Relaxed structures from a DFT study of gaseous InMe2(NMe2); name: (dimethylamido)dimethylindium

They can include metastable forms and fragments. An ion may have rearranged or come apart. Learned potentials proposed many of the starting structures.

The cation of InMe2(NMe2) (4 C, 12 H, 1 In and 1 N atoms, charge +1, doublet), relaxed in ωB97X-D3(BJ):
18
pbc="F F F"
In -0.307 0.932 0.915
C -2.378 0.676 1.131
H -2.778 1.381 1.872
H -2.598 -0.35 1.464
H -2.882 0.851 0.168
C 1.563 1.799 1.309
H 2.255 1.039 1.7
H 1.985 2.221 0.384
H 1.465 2.603 2.052
C -0.773 -1.527 -1.232
N 0.218 -0.661 -0.65
C 1.561 -0.865 -1.124
H -1.774 -1.303 -0.842
H -0.521 -2.583 -1.018
H -0.771 -1.418 -2.333
H 2.266 -0.196 -0.615
H 1.604 -0.682 -2.214
H 1.864 -1.916 -0.967

The anion of InMe2(NMe2) (4 C, 12 H, 1 In and 1 N atoms, charge -1, doublet), relaxed in ωB97X-D3(BJ):
18
pbc="F F F"
In -0.943 0.59 0.473
C -2.087 -1.22 1.054
H -3.165 -0.997 1.138
H -1.749 -1.629 2.022
H -1.952 -2.001 0.283
C -1.647 1.492 -1.429
H -2.715 1.765 -1.366
H -1.079 2.401 -1.689
H -1.523 0.76 -2.248
C 1.662 -0.999 0.974
N 1.013 -0.153 0.011
C 1.952 0.743 -0.605
H 0.93 -1.675 1.45
H 2.175 -0.44 1.798
H 2.447 -1.641 0.506
H 1.443 1.397 -1.334
H 2.483 1.413 0.12
H 2.753 0.196 -1.157
